Relaxed surfaces of SbS (P-3m1)

Miller indices refer to the conventional cell with roughly a = 4.0 Å, c = 25.5 Å. A slab's termination, or an adsorbate's site, needn't be the most stable one. Unless it was free, the lattice is the bulk crystal's, which may come from another functional.

A (0001) slab (6 S and 6 Sb atoms), relaxed in r2SCAN+D4:
12
Lattice="3.951 0 0 -1.9755 3.4217 0 0 0 34.5446" pbc="T T F"
S 0 2.281 7.14
Sb 0 0 8.526
S 1.976 1.141 10.317
Sb 0 2.281 12.081
S 0 0 13.492
Sb 1.976 1.141 16.437
Sb 0 2.281 18.107
S 0 0 21.052
Sb 1.976 1.141 22.464
S 0 2.281 24.228
Sb 0 0 26.019
S 1.976 1.141 27.405

A (10-19) slab (36 S and 36 Sb atoms), relaxed in r2SCAN+D4 with the first 28 atoms held:
72
Lattice="3.951 0 0 1.9755 38.5031 0 0 0 27.0647" pbc="T T F"
Sb 3.951 10.084 11.153
S 3.951 32.972 11.248
S 1.976 17.415 11.421
S 3.951 27.614 11.709
Sb 1.976 34.716 11.672
Sb 1.976 11.999 11.804
Sb 3.951 19.175 11.865
S 3.951 36.703 12.419
S 1.976 21.146 12.591
Sb 3.951 0.171 13.146
Sb 1.976 7.347 13.207
Sb 3.951 23.133 13.339
S 1.976 30.235 13.302
S 3.951 14.679 13.475
S 1.976 1.931 13.59
Sb 3.951 31.979 13.725
S 1.976 24.877 13.763
Sb 3.951 9.262 13.858
Sb 1.976 16.438 13.919
S 1.976 33.967 14.473
S 3.951 18.409 14.645
Sb 3.951 35.938 15.199
Sb 3.951 4.611 15.261
Sb 1.976 20.397 15.393
S 3.951 27.498 15.355
S 1.976 37.697 15.644
S 3.951 22.141 15.817
Sb 1.976 6.525 15.912
S 3.951 38.238 7.154
S 1.976 22.748 7.404
Sb 3.951 1.566 7.553
Sb 1.976 15.179 7.939
Sb 3.951 24.64 7.91
S 1.976 3.436 8.196
S 1.976 26.402 8.545
Sb 3.951 5.971 8.855
Sb 1.976 12.463 8.893
S 1.976 35.592 9.083
S 3.951 19.988 9.297
Sb 3.951 28.796 9.431
S 1.976 7.415 9.459
Sb 3.951 37.271 9.479
Sb 1.976 21.727 9.647
Sb 3.951 14.708 9.923
S 1.976 30.27 9.907
S 3.951 0.978 9.985
S 3.951 23.875 10.316
Sb 1.976 2.984 10.673
S 3.951 4.77 11.064
Sb 1.976 25.876 11.151
Sb 1.976 29.236 15.914
S 1.976 11.839 16.001
Sb 3.951 13.626 16.392
S 3.951 31.237 16.749
Sb 1.976 1.901 17.142
S 1.976 15.631 17.079
S 1.976 24.842 17.158
Sb 1.976 33.385 17.418
S 3.951 9.194 17.605
Sb 3.951 17.841 17.586
Sb 3.951 26.317 17.634
S 3.951 35.124 17.768
S 1.976 19.52 17.981
Sb 3.951 4.146 18.172
Sb 1.976 10.638 18.21
S 1.976 28.71 18.52
S 3.951 13.173 18.869
Sb 3.951 1.43 19.125
Sb 3.951 30.473 19.154
Sb 1.976 15.043 19.512
S 1.976 32.365 19.661
S 3.951 16.874 19.911

A (10-19) slab (36 S and 36 Sb atoms), relaxed in r2SCAN+D4 with the first 27 atoms held:
72
Lattice="3.951 0 0 1.9755 38.5031 0 0 0 27.1594" pbc="T T F"
Sb 1.976 37.64 11.248
S 3.951 22.025 11.342
S 1.976 6.469 11.516
S 1.976 32.224 11.631
S 3.951 16.667 11.804
Sb 1.976 23.769 11.766
Sb 1.976 1.052 11.899
Sb 3.951 8.228 11.96
S 3.951 25.756 12.514
S 1.976 10.199 12.686
Sb 1.976 27.727 13.24
Sb 3.951 34.904 13.302
Sb 3.951 12.186 13.434
S 1.976 19.288 13.396
S 3.951 3.732 13.57
S 3.951 29.487 13.685
Sb 3.951 21.032 13.82
S 1.976 13.93 13.858
Sb 1.976 5.491 14.014
Sb 1.976 36.818 13.953
S 1.976 23.02 14.568
S 3.951 7.462 14.74
Sb 3.951 24.991 15.294
Sb 1.976 32.167 15.355
Sb 1.976 9.45 15.488
S 1.976 26.75 15.738
S 3.951 11.194 15.912
Sb 3.951 5.181 7.332
S 3.951 27.396 7.32
Sb 1.976 7.099 7.466
S 1.976 11.803 7.512
Sb 1.976 29.261 7.804
Sb 3.951 13.696 8.011
S 3.951 31.043 8.466
S 1.976 15.461 8.644
Sb 1.976 2.075 9.234
S 1.976 24.642 9.191
S 3.951 9.054 9.388
Sb 1.976 33.401 9.357
Sb 3.951 17.855 9.523
Sb 3.951 26.352 9.574
Sb 1.976 10.807 9.761
S 3.951 34.904 9.836
Sb 3.951 3.976 9.946
S 1.976 19.334 9.986
S 1.976 28.516 10.229
S 3.951 12.943 10.417
Sb 3.951 30.469 11.046
Sb 1.976 14.941 11.249
S 3.951 16.463 15.821
S 1.976 0.884 16.119
Sb 3.951 34.075 16.065
Sb 1.976 18.235 16.212
Sb 3.951 2.666 16.484
S 3.951 20.264 16.949
S 1.976 4.696 17.175
Sb 3.951 29.488 17.155
S 1.976 13.833 17.459
Sb 1.976 22.453 17.509
Sb 3.951 6.901 17.683
S 1.976 36.749 17.729
S 3.951 24.155 17.89
Sb 3.951 15.277 18.046
S 1.976 8.588 18.081
Sb 1.976 31.202 18.11
Sb 3.951 38.197 18.336
S 1.976 17.802 18.739
S 3.951 2.249 18.973
Sb 3.951 19.63 19.367
Sb 1.976 4.113 19.602
S 1.976 21.488 19.806
S 3.951 5.952 20.006

A (1 0 -1 12) slab (42 S and 42 Sb atoms), relaxed in r2SCAN+D4 with the first 34 atoms held:
84
Lattice="3.951 0 0 0 47.1178 0 0 0 27.8322" pbc="T T F"
Sb 1.976 21.66 11.329
Sb 1.976 40.274 11.846
S 0 5.104 12.145
S 1.976 11.632 12.116
S 1.976 45.695 12.175
S 0 23.532 12.33
S 1.976 30.059 12.3
S 1.976 17.004 12.359
Sb 1.976 35.48 12.629
Sb 0 0.263 12.846
Sb 0 18.678 13.008
Sb 1.976 6.976 13.146
Sb 1.976 25.391 13.308
Sb 0 37.293 13.525
S 1.976 2.122 13.823
S 0 8.65 13.795
S 0 42.713 13.853
S 0 14.022 14.038
S 1.976 20.55 14.009
S 0 27.078 13.979
Sb 0 32.498 14.307
Sb 1.976 44.399 14.524
Sb 1.976 15.696 14.686
Sb 0 3.995 14.825
Sb 0 22.409 14.987
Sb 1.976 34.311 15.203
S 1.976 5.668 15.473
S 1.976 39.731 15.532
S 0 46.258 15.502
S 1.976 11.041 15.716
S 0 17.568 15.687
S 1.976 24.096 15.657
Sb 1.976 29.516 15.986
Sb 1.976 1.013 16.503
S 0 7.377 7.219
S 0 25.845 7.4
Sb 1.976 9.171 7.96
Sb 1.976 27.612 8.125
S 1.976 4.41 8.733
S 0 10.85 8.825
S 1.976 22.872 8.9
S 0 29.311 9.024
Sb 0 6.064 9.316
Sb 1.976 41.629 9.264
Sb 0 24.511 9.509
Sb 1.976 13.099 10.014
Sb 1.976 31.529 10.193
S 1.976 8.121 10.252
S 1.976 26.565 10.42
Sb 0 43.219 10.412
S 0 1.543 10.522
S 0 14.505 10.682
S 0 19.99 10.676
S 0 32.958 10.851
Sb 0 38.473 10.898
Sb 1.976 3.229 11.182
Sb 0 9.985 11.327
Sb 0 28.417 11.484
Sb 0 41.387 16.346
Sb 0 12.687 16.496
Sb 1.976 19.415 16.644
Sb 0 31.316 16.922
S 0 36.84 16.975
S 0 2.684 17.159
S 0 8.171 17.159
S 0 21.127 17.311
S 1.976 43.216 17.409
Sb 0 26.359 17.528
S 1.976 14.556 17.579
Sb 1.976 38.27 17.638
Sb 1.976 9.575 17.823
Sb 0 45.272 18.324
Sb 0 16.602 18.517
Sb 1.976 28.138 18.495
S 0 40.481 18.821
S 1.976 46.916 18.927
S 0 11.83 19.012
S 1.976 18.275 19.084
Sb 1.976 22.862 19.424
Sb 1.976 42.169 19.718
Sb 1.976 13.5 19.87
Sb 0 24.73 19.894
S 0 43.947 20.435
S 0 15.306 20.615

A (1 0 -1 13) slab (42 S and 42 Sb atoms), relaxed in r2SCAN+D4 with the first 36 atoms held:
84
Lattice="3.951 0 0 1.9755 50.1277 0 0 0 28.0554" pbc="T T F"
Sb 3.951 23.915 11.798
S 1.976 40.663 11.873
Sb 3.951 13.81 12.139
S 3.951 47.188 12.062
S 3.951 3.585 12.251
Sb 1.976 30.615 12.324
S 3.951 19.216 12.649
Sb 3.951 42.314 12.577
Sb 3.951 8.991 12.761
S 1.976 25.74 12.838
S 3.951 32.266 13.027
Sb 1.976 49.014 13.102
Sb 1.976 20.879 13.376
S 3.951 37.627 13.45
S 1.976 44.152 13.64
Sb 1.976 10.773 13.717
S 1.976 0.549 13.829
Sb 3.951 27.578 13.901
S 1.976 16.18 14.227
Sb 1.976 39.278 14.154
Sb 1.976 5.955 14.339
S 3.951 22.704 14.415
S 1.976 29.229 14.605
Sb 3.951 45.977 14.679
Sb 3.951 17.842 14.953
S 1.976 34.59 15.028
S 3.951 41.116 15.218
Sb 3.951 7.737 15.294
S 1.976 47.64 15.406
Sb 1.976 24.542 15.479
Sb 3.951 36.241 15.732
S 3.951 13.143 15.804
Sb 3.951 2.919 15.916
S 1.976 19.668 15.993
S 3.951 26.193 16.183
Sb 1.976 42.941 16.257
S 3.951 49.662 7.209
Sb 3.951 1.282 7.987
S 1.976 28.154 8.017
Sb 1.976 18.721 8.383
S 1.976 46.643 8.624
S 1.976 2.948 8.94
Sb 3.951 20.574 8.908
Sb 3.951 29.945 8.859
Sb 3.951 48.255 9.269
S 3.951 25.118 9.432
Sb 3.951 15.273 9.679
S 1.976 31.549 9.756
Sb 1.976 26.795 10.054
Sb 3.951 5.119 10.2
S 3.951 0.167 10.26
S 3.951 43.698 10.309
Sb 1.976 17.021 10.7
S 1.976 6.527 10.911
Sb 3.951 33.745 10.93
Sb 1.976 45.341 11.047
Sb 1.976 12.042 11.143
S 1.976 22.233 11.082
S 3.951 28.775 11.11
Sb 1.976 1.959 11.373
S 1.976 35.13 11.649
S 3.951 31.723 16.399
Sb 1.976 14.757 16.684
Sb 1.976 4.687 16.925
S 1.976 38.071 16.944
Sb 3.951 21.519 17.005
S 3.951 44.605 16.962
Sb 1.976 33.108 17.121
S 1.976 10.194 17.152
Sb 3.951 50.05 17.253
S 1.976 23.157 17.745
S 3.951 16.571 17.798
Sb 3.951 11.602 17.857
Sb 3.951 40.058 18.006
S 3.951 35.296 18.292
Sb 3.951 1.475 18.451
S 1.976 41.716 18.638
Sb 1.976 18.612 18.785
S 1.976 13.781 19.104
Sb 1.976 36.902 19.194
S 3.951 20.218 19.435
S 3.951 38.686 20.039
Sb 3.951 15.458 20.058
S 1.976 17.195 20.843
